Relaxed point defects in TiFeCo (Imma)

Each is one defect in a periodic cell, named by the atoms that it adds and removes. Nearby atoms may have rearranged, and its site needn't be the most stable one. Unless it was free, the lattice is the bulk crystal's, which may come from another functional.

One interstitial O atom (Co4Fe4OTi4, net moment 11.6 μB), relaxed in r2SCAN with the lattice free:
13
Lattice="-0.0485 4.9307 -0.1158 4.9687 -0.0519 -0.1071 0.1606 0.1821 -6.6542" pbc="T T T"
Fe 5.075 5.017 -6.822
Fe 4.949 2.584 -6.739
Ti 2.476 3.665 -6.099
Co 3.81 1.301 -5.102
Co 1.302 1.333 -4.98
Ti 5.007 3.816 -4.382
Fe 2.644 0.1 -3.469
Fe 2.609 2.594 -3.525
Ti 0.2 1.421 -2.477
Co 3.792 3.739 -1.901
Co 1.268 4.009 -1.934
O 1.418 2.348 -1.025
Ti 2.729 0.963 -0.933
